Relaxed structures from a DFT study of an O vacancy holding one H in amorphous InGaZnO4 of low density (5.53 g/cm³)

They can include metastable forms and reference structures, such as a clean host or a free molecule. Learned potentials proposed many of the starting structures, and made any amorphous part.

A periodic cell (24 Ga, 24 In, 96 O and 24 Zn atoms), relaxed in r2SCAN:
168
Lattice="13.0894 0 0 0 13.0894 0 0 0 13.0894" pbc="T T T"
In 1.111 0.296 0.013
Zn 3.782 4.274 0.171
O 9.796 6.853 0.199
O 8.174 9.47 0.156
Ga 4.049 0.922 0.314
O 7.617 2.152 0.282
In 9.709 10.916 0.286
O 11.611 12.06 0.328
Ga 9.363 2.394 0.49
Zn 11.461 7.696 0.529
In 12.997 10.348 0.529
O 9.492 4.269 0.655
O 12.943 6.268 0.783
O 1.98 3.804 0.867
O 4.281 10.507 0.915
O 4.729 2.52 1.007
O 5.443 8.045 0.979
O 1.436 8.902 1.215
Zn 5.768 11.76 1.239
O 2.913 0.054 1.477
O 0.14 1.248 1.534
O 11.26 9.431 1.482
Zn 2.607 11.038 1.518
Ga 6.494 2.041 1.627
Zn 7.315 8.674 1.592
O 4.361 5.265 1.865
O 10.25 1.778 1.96
Ga 5.669 6.53 2.007
O 9.292 12.049 1.997
Ga 1.135 2.688 2.076
O 0.835 11.486 2.066
In 9.294 5.685 2.197
O 7.493 6.708 2.175
In 11.283 13.084 2.229
O 6.191 0.334 2.314
O 6.622 10.437 2.435
Zn 4.745 9.33 2.479
O 12.769 3.748 2.66
Zn 4.381 3.473 2.88
In 12.812 5.799 2.861
O 10.917 6.828 3.021
Ga 11.171 2.867 3.112
O 6.403 3.192 3.118
Zn 1.622 8.626 3.107
Ga 8.113 11.326 3.172
O 2.509 2.316 3.315
Zn 2.783 0.34 3.413
O 3.104 9.842 3.404
O 1.481 6.706 3.52
O 4.874 7.421 3.547
In 11.117 9.582 3.545
O 9.948 4.141 3.616
Zn 3.321 6.116 3.578
O 11.669 11.625 3.705
O 9.034 9.853 3.759
Ga 0.387 11.406 3.821
Ga 5.959 0.033 4.104
O 11.774 1.395 4.063
O 4.28 12.51 4.303
O 0.293 9.576 4.365
O 3.874 4.451 4.544
O 1.65 12.335 4.736
O 7.496 12.266 4.653
Ga 6.853 2.808 4.858
Ga 10.799 6.665 4.937
O 7.477 7.732 5.037
Zn 2.392 3.106 5.071
O 12.328 5.664 5.072
Ga 5.646 8.009 5.126
O 5.604 1.525 5.205
In 3.548 10.779 5.199
O 8.438 1.925 5.298
O 10.574 8.457 5.316
Ga 8.743 9.017 5.354
O 5.364 9.758 5.521
Zn 1.104 6.313 5.572
In 9.397 3.761 5.715
O 9.4 5.815 5.681
Ga 11.505 1.104 5.831
O 2.972 6.696 5.878
O 1.306 4.315 6.12
O 7.074 4.134 6.157
Ga 4.196 5.328 6.183
Ga 0.706 9.56 6.253
O 10.399 12.801 6.281
O 5.483 6.655 6.429
In 8.376 0.035 6.478
O 2.6 1.698 6.5
O 11.067 2.826 6.519
In 7.53 6.211 6.531
O 0.294 7.838 6.667
O 2.54 9.569 6.682
In 4.49 0.83 6.785
In 1.396 12.912 6.806
O 8.237 9.829 6.889
O 13.076 11.11 6.906
In 12.488 4.32 6.963
Zn 6.425 10.513 7.011
O 3.422 12.112 6.994
O 12.784 0.885 7.101
O 6.397 12.552 7.243
O 4.049 4.052 7.416
Zn 3.139 7.816 7.403
Zn 2.216 3.333 7.724
In 11.161 11.384 7.838
O 11.506 5.952 7.881
O 9.182 4.032 8.019
Ga 12.139 7.678 7.99
Zn 7.306 3.498 8.121
O 7.943 1.566 8.235
O 10.908 9.144 8.222
O 8.262 6.896 8.293
Zn 8.935 8.718 8.383
O 5.224 9.668 8.398
Zn 9.807 2.267 8.521
O 9.269 11.975 8.502
O 0.418 3.49 8.636
In 3.523 10.816 8.613
O 5.024 1.478 8.778
Ga 6.603 0.435 8.87
O 1.515 0.26 8.988
Zn 13.026 1.566 8.968
In 9.805 5.746 9.125
O 2.914 7.056 9.121
Zn 4.643 3.641 9.207
O 1.802 10.237 9.487
O 6.354 4.327 9.557
O 13.009 7.899 9.584
O 11.195 1.814 9.686
O 2.867 3.15 9.741
Zn 1.72 8.389 9.855
Ga 5.949 8.952 9.935
O 11.899 11.363 9.912
O 7.784 9.263 9.979
In 3.139 1.107 10.06
O 3.901 12.248 10.128
O 6.776 12.339 10.215
Zn 1.268 4.228 10.303
In 8.628 11.267 10.312
O 5.42 7.252 10.387
O 10.162 7.385 10.392
In 11.567 9.116 10.43
In 0.818 11.816 10.382
O 10.095 4.476 10.825
Ga 6.235 5.64 10.843
Ga 3.543 6.562 10.843
Ga 11.312 3.088 11.087
Ga 5.303 11.856 11.242
O 0.03 0.554 11.26
O 5.371 10.029 11.329
In 11.128 0.041 11.485
O 12.926 3.731 11.511
O 1.833 5.75 11.534
O 9.998 9.931 11.455
O 4.578 5.17 11.678
O 7.787 6.127 11.659
O 2.97 8.145 11.727
In 8.721 8.171 11.713
O 9.238 12.445 11.887
O 2.801 1.242 12.101
O 10.562 1.947 12.288
Ga 9.374 5.35 12.264
O 12.625 8.696 12.263
O 1.311 11.405 12.406
Zn 4.383 9.066 12.708
In 1.253 7.519 12.766
O 5.366 12.868 12.761
Zn 0.594 4.667 12.948

A periodic cell (24 Ga, 1 H, 24 In, 95 O and 24 Zn atoms, net moment 1 μB), relaxed in r2SCAN:
168
Lattice="13.0894 0 0 0 13.0894 0 0 0 13.0894" pbc="T T T"
In 1.084 0.254 0.079
Zn 3.562 4.335 0.127
O 8.093 9.566 0.149
Ga 3.996 0.923 0.233
O 7.605 2.372 0.176
O 9.72 6.971 0.296
Ga 9.37 2.539 0.384
O 9.702 4.389 0.418
In 9.762 10.842 0.37
O 11.639 12.039 0.395
Zn 11.438 7.681 0.649
In 13.033 10.308 0.582
O 4.603 2.586 0.819
O 1.76 3.766 0.751
O 12.88 6.213 0.801
O 4.272 10.495 0.88
O 5.397 8.044 1
Zn 5.761 11.757 1.122
O 1.455 8.84 1.231
Ga 6.384 2.172 1.415
O 2.89 0.068 1.451
O 11.227 9.479 1.523
Zn 2.619 11.047 1.498
O 0.07 1.196 1.601
Zn 7.269 8.656 1.551
O 10.218 1.844 1.847
O 4.219 5.356 1.853
O 9.311 12.041 2.035
O 6.016 0.455 2.096
Ga 1.002 2.709 2.061
In 9.297 5.761 2.055
Ga 5.616 6.531 2.052
O 0.854 11.444 2.108
O 7.449 6.73 2.195
In 11.227 0.028 2.279
O 6.594 10.496 2.389
Zn 4.765 9.349 2.483
Zn 4.188 3.509 2.717
O 12.688 3.739 2.75
O 6.196 3.255 2.912
In 12.802 5.806 2.904
O 10.94 6.938 3.007
Ga 11.032 2.911 3.093
Zn 1.675 8.626 3.12
O 2.416 2.356 3.246
Ga 8.059 11.356 3.161
Zn 2.668 0.385 3.368
O 3.144 9.901 3.412
O 9.896 4.284 3.512
O 1.483 6.715 3.537
O 4.942 7.47 3.631
In 11.057 9.638 3.582
Zn 3.345 6.148 3.707
O 11.683 11.64 3.784
Ga 5.847 0.254 3.885
O 8.982 9.95 3.874
Ga 0.401 11.366 3.867
O 11.434 1.378 4.084
O 0.396 9.549 4.418
O 7.404 12.521 4.44
O 4.229 12.738 4.385
O 3.867 4.341 4.485
Ga 6.579 3.225 4.685
O 1.628 12.403 4.702
Ga 10.805 6.782 4.911
Zn 2.38 3.143 5.034
O 8.214 2.467 5.137
O 12.33 5.767 5.092
O 5.781 1.612 5.246
Ga 5.691 8.11 5.222
In 3.63 10.853 5.178
O 7.502 7.837 5.287
O 10.604 8.57 5.375
Ga 8.768 9.12 5.488
O 5.491 9.923 5.463
O 6.371 4.767 5.607
Zn 1.206 6.317 5.591
In 9.435 3.991 5.7
O 9.37 6.011 5.656
O 3.118 6.558 5.78
Ga 11.299 1.236 5.89
In 7.903 0.638 6.097
O 1.331 4.348 6.112
Ga 4.527 5.247 6.066
Ga 0.962 9.435 6.252
O 11.115 3.037 6.35
O 2.556 1.73 6.467
O 9.85 0.374 6.677
In 4.443 0.851 6.667
In 7.494 6.201 6.722
O 5.408 6.96 6.711
O 2.789 9.438 6.668
O 0.4 7.783 6.766
In 1.375 12.953 6.761
In 12.538 4.377 6.927
O 0.314 11.003 6.933
O 12.599 0.695 7.029
O 8.35 10.088 6.992
Zn 6.474 10.63 7.019
O 3.403 12.119 6.961
O 6.38 12.688 7.201
O 4.11 4.095 7.403
Zn 3.557 7.604 7.376
Zn 2.279 3.434 7.709
O 8.632 4.44 7.701
O 11.514 5.914 7.925
In 11.537 11.103 7.899
Ga 12.242 7.587 8.077
O 8.27 7.104 8.394
Zn 8.918 8.874 8.396
O 10.938 8.961 8.418
O 5.306 9.743 8.394
In 3.486 10.729 8.508
Zn 9.741 0.733 8.599
O 7.936 1.526 8.599
O 0.408 3.415 8.567
O 4.917 1.463 8.737
Zn 12.941 1.532 8.839
O 1.423 0.274 8.944
Ga 6.474 0.444 8.905
In 9.739 5.775 9.003
Zn 4.757 3.598 9.123
O 2.921 6.995 9.089
H 9.361 12.13 9.082
Zn 7.949 3.388 9.178
O 1.793 10.185 9.468
O 11.129 1.565 9.606
O 2.874 3.209 9.713
O 13.031 7.772 9.714
Zn 1.754 8.339 9.807
O 6.378 4.213 9.875
Ga 5.93 8.923 9.925
In 3.06 1.145 9.993
O 12.025 11.204 10.012
O 7.773 9.29 10.052
O 3.757 12.217 10.057
O 6.666 12.249 10.167
Zn 1.175 4.187 10.261
O 5.409 7.224 10.362
In 0.936 11.806 10.435
O 9.613 4.177 10.493
In 8.523 11.245 10.497
In 11.652 9.065 10.554
Ga 11.069 3.012 10.83
Ga 3.486 6.515 10.816
O 10.142 6.879 10.777
Ga 6.18 5.643 11.011
Ga 5.144 11.796 11.174
O 0.047 0.487 11.327
O 12.585 3.907 11.277
O 5.279 9.979 11.305
O 1.762 5.666 11.54
O 9.991 9.811 11.466
In 11.166 0.01 11.607
O 2.91 8.084 11.719
O 4.496 5.24 11.766
O 7.703 6.182 11.832
In 8.647 8.158 11.79
O 2.719 1.179 12.039
Ga 9.477 5.508 12.028
O 9.271 12.375 12.006
O 10.486 1.93 12.17
O 12.615 8.646 12.371
O 1.357 11.359 12.47
Zn 4.314 9.012 12.709
O 5.295 12.856 12.655
Zn 0.338 4.607 12.826
In 1.235 7.424 12.804

A periodic cell (24 Ga, 1 H, 24 In, 95 O and 24 Zn atoms, net moment 1 μB), relaxed in HSE06:
168
Lattice="13.0894 0 0 0 13.0894 0 0 0 13.0894" pbc="T T T"
In 1.081 0.245 0.072
Zn 3.584 4.336 0.133
Ga 3.979 0.919 0.218
O 7.589 2.367 0.2
O 8.121 9.536 0.167
O 9.732 6.954 0.272
Ga 9.349 2.547 0.369
O 9.673 4.389 0.391
In 9.754 10.828 0.381
O 11.616 12.026 0.427
In 13.014 10.301 0.595
Zn 11.435 7.665 0.705
O 4.594 2.571 0.812
O 1.772 3.754 0.756
O 12.908 6.213 0.816
O 4.261 10.494 0.89
O 5.391 8.045 1.018
Zn 5.734 11.763 1.132
O 1.434 8.846 1.237
O 2.878 0.063 1.435
Ga 6.362 2.158 1.424
Zn 2.595 11.039 1.471
O 0.079 1.19 1.586
Zn 7.258 8.649 1.554
O 11.223 9.476 1.561
O 10.25 1.84 1.794
O 4.233 5.348 1.857
In 9.282 5.73 2.025
O 9.314 12.025 2.046
O 6.015 0.446 2.107
Ga 1.005 2.699 2.056
Ga 5.617 6.529 2.059
O 0.842 11.431 2.115
O 7.448 6.704 2.176
In 11.215 0.026 2.286
O 6.593 10.494 2.387
Zn 4.751 9.351 2.484
Zn 4.177 3.51 2.728
O 12.684 3.729 2.738
O 6.171 3.221 2.931
In 12.821 5.786 2.905
O 10.935 6.851 2.956
Ga 11.023 2.908 3.064
Zn 1.656 8.634 3.128
Ga 8.039 11.367 3.158
O 2.407 2.352 3.252
Zn 2.665 0.376 3.36
O 3.144 9.88 3.437
O 9.849 4.24 3.484
O 1.483 6.712 3.537
O 4.951 7.455 3.638
In 11.029 9.709 3.597
Zn 3.349 6.151 3.723
O 11.695 11.667 3.797
Ga 5.827 0.253 3.892
O 8.971 9.991 3.902
Ga 0.41 11.371 3.873
O 11.392 1.377 4.062
O 4.222 12.688 4.335
O 0.403 9.57 4.44
O 7.396 12.538 4.434
O 3.864 4.346 4.5
Ga 6.538 3.21 4.706
O 1.617 12.418 4.71
Ga 10.79 6.76 4.855
Zn 2.384 3.135 5.046
O 12.325 5.779 5.076
O 5.725 1.601 5.243
O 8.166 2.462 5.18
Ga 5.695 8.1 5.224
In 3.647 10.842 5.18
O 7.503 7.824 5.271
O 10.589 8.548 5.308
Ga 8.762 9.105 5.48
O 5.494 9.908 5.477
O 6.359 4.755 5.624
O 9.368 5.988 5.622
Zn 1.206 6.324 5.591
In 9.418 3.975 5.677
O 3.122 6.564 5.793
Ga 11.311 1.252 5.87
In 7.925 0.614 6.087
O 1.316 4.353 6.1
Ga 4.522 5.254 6.08
O 11.117 3.059 6.301
Ga 0.972 9.452 6.262
O 2.573 1.729 6.487
O 9.864 0.403 6.672
In 4.45 0.864 6.706
In 7.503 6.191 6.699
O 5.419 6.958 6.708
O 2.795 9.462 6.681
O 0.412 7.799 6.772
In 1.384 12.951 6.762
In 12.533 4.378 6.909
O 3.418 12.132 6.949
O 12.653 0.773 6.972
O 8.353 10.062 6.986
Zn 6.484 10.626 7.027
O 0.318 11.01 6.959
O 6.415 12.702 7.208
O 4.095 4.124 7.425
Zn 3.562 7.608 7.386
Zn 2.274 3.445 7.709
O 8.648 4.446 7.687
O 11.534 5.907 7.93
In 11.543 11.037 7.928
Ga 12.264 7.575 8.082
O 8.28 7.089 8.36
Zn 8.916 8.861 8.402
O 10.94 8.924 8.41
O 5.312 9.772 8.415
In 3.503 10.764 8.508
Zn 9.763 0.773 8.592
O 7.956 1.538 8.636
O 0.413 3.447 8.555
O 4.942 1.469 8.738
Zn 12.95 1.555 8.799
Ga 6.501 0.454 8.913
O 1.411 0.259 8.96
In 9.75 5.786 8.98
Zn 4.748 3.594 9.134
O 2.932 7.027 9.11
H 9.396 12.101 9.074
Zn 7.939 3.411 9.162
O 1.852 10.219 9.511
O 11.152 1.613 9.576
O 2.87 3.18 9.721
O 13.046 7.784 9.716
Zn 1.762 8.372 9.822
O 6.372 4.234 9.871
Ga 5.937 8.946 9.938
In 3.053 1.129 9.987
O 12.04 11.108 10.005
O 3.833 12.254 10.019
O 7.783 9.298 10.058
O 6.713 12.264 10.176
Zn 1.175 4.189 10.264
O 5.411 7.254 10.379
In 0.887 11.787 10.44
O 9.647 4.22 10.481
In 8.559 11.246 10.486
In 11.625 9.001 10.574
O 10.144 6.913 10.745
Ga 11.08 3.029 10.814
Ga 3.477 6.532 10.832
Ga 6.177 5.665 10.998
Ga 5.184 11.816 11.164
O 0.002 0.445 11.348
O 12.604 3.881 11.297
O 5.298 10.003 11.316
O 1.756 5.683 11.545
O 9.991 9.809 11.473
In 11.139 0.037 11.688
O 2.901 8.087 11.747
O 4.497 5.256 11.757
O 7.712 6.2 11.8
In 8.655 8.161 11.79
O 2.701 1.149 12.024
Ga 9.48 5.522 12.003
O 9.274 12.354 12.021
O 10.427 1.947 12.121
O 12.595 8.637 12.396
O 1.322 11.354 12.477
Zn 4.327 9.022 12.706
O 5.285 12.861 12.654
Zn 0.362 4.615 12.831
In 1.222 7.439 12.812

A periodic cell (24 Ga, 1 H, 24 In, 95 O and 24 Zn atoms, charge -1), relaxed in r2SCAN:
168
Lattice="13.0894 0 0 0 13.0894 0 0 0 13.0894" pbc="T T T"
In 1.035 0.23 0.059
Zn 3.552 4.358 0.101
Ga 3.955 0.919 0.217
O 7.591 2.407 0.188
O 8.095 9.554 0.215
O 9.725 6.997 0.287
In 9.717 10.874 0.339
Ga 9.353 2.588 0.394
O 9.689 4.428 0.413
O 11.622 12.065 0.416
In 12.998 10.303 0.578
Zn 11.443 7.683 0.679
O 4.578 2.579 0.803
O 1.762 3.763 0.761
O 12.894 6.204 0.813
O 4.266 10.505 0.88
O 5.399 8.057 1.017
Zn 5.746 11.776 1.129
O 1.458 8.854 1.243
O 2.864 0.058 1.44
Ga 6.356 2.173 1.408
O 11.223 9.484 1.536
Zn 2.594 11.024 1.468
O 0.057 1.2 1.583
Zn 7.275 8.648 1.601
O 10.22 1.861 1.833
O 4.206 5.359 1.837
In 9.296 5.769 2.047
Ga 5.604 6.531 2.05
O 6.021 0.465 2.115
Ga 1.003 2.695 2.058
O 0.843 11.433 2.102
O 9.305 12.037 2.056
O 7.439 6.715 2.205
In 11.206 0.028 2.292
O 6.569 10.526 2.412
Zn 4.766 9.368 2.485
Zn 4.162 3.512 2.701
O 12.694 3.719 2.772
O 6.169 3.271 2.897
In 12.814 5.788 2.908
O 10.946 6.911 2.983
Ga 11.028 2.903 3.109
Zn 1.676 8.63 3.132
O 2.417 2.344 3.246
Ga 8.04 11.376 3.183
Zn 2.677 0.367 3.36
O 3.15 9.9 3.422
O 9.894 4.285 3.506
O 1.489 6.715 3.534
O 4.934 7.458 3.633
In 11.019 9.678 3.583
Zn 3.346 6.149 3.714
O 11.697 11.644 3.786
Ga 5.859 0.265 3.905
O 8.944 9.945 3.871
Ga 0.413 11.357 3.866
O 11.4 1.354 4.086
O 4.237 12.735 4.386
O 3.865 4.34 4.483
O 0.434 9.558 4.455
O 7.42 12.553 4.473
Ga 6.558 3.242 4.669
O 1.629 12.405 4.704
Ga 10.812 6.775 4.887
Zn 2.386 3.129 5.037
O 8.192 2.491 5.12
O 12.345 5.781 5.087
O 5.759 1.636 5.245
O 7.498 7.799 5.237
Ga 5.691 8.106 5.218
In 3.642 10.851 5.186
O 10.594 8.559 5.336
O 5.504 9.92 5.446
Ga 8.754 9.092 5.479
O 6.36 4.777 5.606
Zn 1.214 6.317 5.593
In 9.437 3.991 5.692
O 9.39 6.015 5.666
O 3.123 6.561 5.789
Ga 11.286 1.231 5.907
O 1.346 4.348 6.106
Ga 4.521 5.251 6.07
In 7.89 0.694 6.155
O 11.155 3.061 6.254
Ga 1.014 9.433 6.279
O 2.554 1.724 6.475
H 10.615 11.223 6.479
O 9.823 0.487 6.737
In 4.441 0.846 6.67
In 7.498 6.204 6.713
O 5.415 6.967 6.715
O 2.84 9.421 6.687
O 0.428 7.779 6.777
In 1.372 12.932 6.776
In 12.559 4.354 6.928
O 12.611 0.702 7.019
O 8.293 10.016 6.98
Zn 6.465 10.643 7.018
O 0.412 10.974 7.032
O 3.402 12.112 6.963
O 6.341 12.695 7.194
O 4.107 4.108 7.414
Zn 3.583 7.606 7.397
Zn 2.289 3.422 7.716
O 8.649 4.448 7.686
O 11.537 5.868 7.94
In 11.543 10.941 7.862
Ga 12.278 7.534 8.085
O 8.245 7.1 8.398
O 10.93 8.838 8.415
Zn 8.897 8.884 8.432
O 5.329 9.743 8.397
O 7.911 1.524 8.546
In 3.526 10.746 8.533
O 0.434 3.397 8.567
Zn 9.698 0.54 8.706
O 4.911 1.491 8.726
Zn 12.907 1.516 8.842
Ga 6.454 0.447 8.91
O 1.411 0.259 8.963
In 9.741 5.806 8.993
Zn 7.941 3.374 9.12
Zn 4.766 3.596 9.131
O 2.933 6.977 9.1
O 11.092 1.648 9.557
O 1.893 10.173 9.554
O 2.889 3.2 9.734
O 13.067 7.712 9.724
O 6.399 4.237 9.848
Zn 1.766 8.331 9.815
Ga 5.989 8.963 9.936
O 12.069 11.025 9.867
In 3.058 1.127 9.988
O 3.851 12.255 10.035
O 7.815 9.348 10.07
In 8.796 11.44 10.182
O 6.731 12.282 10.169
Zn 1.199 4.176 10.27
O 5.429 7.258 10.36
In 0.87 11.76 10.404
O 9.628 4.254 10.501
In 11.607 8.927 10.568
Ga 11.066 3.061 10.791
Ga 3.52 6.527 10.822
O 10.171 6.952 10.757
Ga 6.212 5.673 10.979
Ga 5.235 11.819 11.167
O 13.052 0.429 11.3
O 12.603 3.915 11.271
O 5.285 9.997 11.303
O 10.043 9.843 11.5
O 1.804 5.643 11.579
In 11.08 0.088 11.673
O 2.931 8.073 11.745
O 4.536 5.246 11.754
O 7.724 6.236 11.802
In 8.639 8.243 11.783
O 2.664 1.16 12.03
Ga 9.489 5.569 12.023
O 9.225 12.382 12.003
O 10.465 2.016 12.161
O 12.629 8.614 12.385
O 1.313 11.344 12.453
Zn 4.339 9.028 12.702
O 5.286 12.878 12.663
Zn 0.347 4.608 12.826
In 1.257 7.42 12.826

A periodic cell (24 Ga, 1 H, 24 In, 95 O and 24 Zn atoms, charge -1), relaxed in HSE06:
168
Lattice="13.0894 0 0 0 13.0894 0 0 0 13.0894" pbc="T T T"
In 1.033 0.229 0.049
Zn 3.582 4.354 0.11
Ga 3.941 0.916 0.206
O 7.579 2.386 0.211
O 8.129 9.516 0.224
O 9.74 6.971 0.265
Ga 9.338 2.582 0.375
O 9.658 4.417 0.39
In 9.711 10.854 0.35
O 11.603 12.049 0.449
In 12.986 10.296 0.595
Zn 11.442 7.667 0.716
O 4.574 2.564 0.798
O 1.779 3.754 0.761
O 12.923 6.205 0.825
O 4.254 10.505 0.889
O 5.394 8.058 1.037
Zn 5.721 11.783 1.138
O 1.443 8.857 1.248
O 2.854 0.055 1.429
Ga 6.34 2.157 1.419
Zn 2.575 11.023 1.448
O 0.071 1.196 1.569
Zn 7.266 8.637 1.595
O 11.223 9.476 1.567
O 10.254 1.85 1.78
O 4.225 5.35 1.841
In 9.285 5.737 2.019
O 6.014 0.456 2.128
Ga 1.009 2.69 2.05
Ga 5.608 6.529 2.06
O 0.834 11.417 2.115
O 9.313 12.012 2.072
O 7.442 6.689 2.186
In 11.196 0.021 2.302
O 6.572 10.523 2.405
Zn 4.758 9.374 2.487
Zn 4.157 3.513 2.714
O 12.693 3.715 2.754
O 6.152 3.239 2.917
In 12.831 5.774 2.908
O 10.942 6.835 2.94
Ga 11.026 2.897 3.074
Zn 1.665 8.637 3.139
O 2.411 2.343 3.249
Ga 8.019 11.388 3.184
Zn 2.671 0.361 3.357
O 3.157 9.882 3.448
O 9.855 4.239 3.474
O 1.492 6.711 3.534
O 4.946 7.44 3.643
In 10.977 9.741 3.586
Zn 3.351 6.15 3.73
O 11.708 11.659 3.8
Ga 5.841 0.267 3.916
O 8.925 9.98 3.902
Ga 0.421 11.354 3.879
O 11.367 1.355 4.065
O 4.231 12.697 4.357
O 3.864 4.344 4.498
O 0.457 9.572 4.478
O 7.412 12.574 4.468
Ga 6.526 3.23 4.69
O 1.615 12.42 4.711
Ga 10.799 6.762 4.838
Zn 2.389 3.124 5.046
O 12.341 5.794 5.071
O 5.711 1.63 5.245
O 8.152 2.487 5.161
O 7.501 7.792 5.232
Ga 5.696 8.095 5.222
In 3.659 10.839 5.193
O 10.579 8.545 5.274
Ga 8.75 9.083 5.48
O 5.506 9.905 5.463
O 6.35 4.766 5.624
O 9.385 5.992 5.62
Zn 1.215 6.325 5.593
In 9.429 3.976 5.662
O 3.13 6.568 5.801
Ga 11.294 1.246 5.888
O 1.329 4.353 6.091
Ga 4.519 5.257 6.084
In 7.908 0.675 6.155
O 11.158 3.08 6.212
Ga 1.027 9.443 6.291
O 2.568 1.723 6.49
H 10.606 11.262 6.531
O 9.838 0.501 6.725
In 4.443 0.85 6.697
In 7.511 6.195 6.69
O 5.426 6.964 6.714
O 2.847 9.44 6.704
O 0.439 7.79 6.788
In 1.377 12.931 6.776
In 12.552 4.359 6.91
O 12.652 0.761 6.968
O 8.3 9.996 6.983
Zn 6.475 10.634 7.03
O 0.411 10.978 7.045
O 3.408 12.12 6.957
O 6.36 12.702 7.194
O 4.09 4.14 7.437
Zn 3.592 7.609 7.406
Zn 2.283 3.434 7.712
O 8.668 4.454 7.666
O 11.553 5.867 7.942
In 11.552 10.893 7.876
Ga 12.296 7.527 8.095
O 8.268 7.084 8.362
O 10.94 8.821 8.406
Zn 8.899 8.872 8.442
O 5.331 9.771 8.423
O 7.916 1.53 8.54
In 3.534 10.772 8.536
O 0.438 3.433 8.552
Zn 9.72 0.577 8.704
O 4.925 1.492 8.723
Zn 12.915 1.546 8.798
Ga 6.469 0.451 8.908
O 1.399 0.253 8.974
In 9.754 5.807 8.976
Zn 7.912 3.389 9.071
Zn 4.751 3.592 9.141
O 2.944 7.013 9.121
O 11.111 1.706 9.508
O 1.93 10.209 9.588
O 2.882 3.174 9.741
O 13.076 7.732 9.729
O 6.391 4.25 9.841
Zn 1.771 8.364 9.828
O 12.087 10.966 9.862
In 3.05 1.116 9.983
Ga 5.995 8.982 9.952
O 3.898 12.282 10.01
O 7.823 9.346 10.077
In 8.818 11.448 10.197
O 6.757 12.303 10.176
Zn 1.196 4.178 10.271
O 5.431 7.282 10.376
In 0.838 11.755 10.409
O 9.668 4.289 10.494
In 11.6 8.903 10.581
O 10.167 6.974 10.731
Ga 11.079 3.067 10.777
Ga 3.51 6.543 10.838
Ga 6.209 5.69 10.966
Ga 5.259 11.838 11.16
O 13.011 0.396 11.32
O 12.622 3.88 11.293
O 5.303 10.021 11.318
O 10.05 9.841 11.505
O 1.793 5.666 11.576
In 11.062 0.091 11.746
O 4.534 5.257 11.742
O 7.729 6.246 11.775
O 2.925 8.076 11.771
In 8.657 8.239 11.775
O 2.653 1.135 12.018
Ga 9.487 5.57 12.002
O 9.224 12.359 12.029
O 10.409 2.014 12.108
O 12.616 8.614 12.404
O 1.278 11.345 12.461
Zn 4.349 9.038 12.703
O 5.274 12.881 12.662
Zn 0.372 4.617 12.829
In 1.245 7.436 12.831
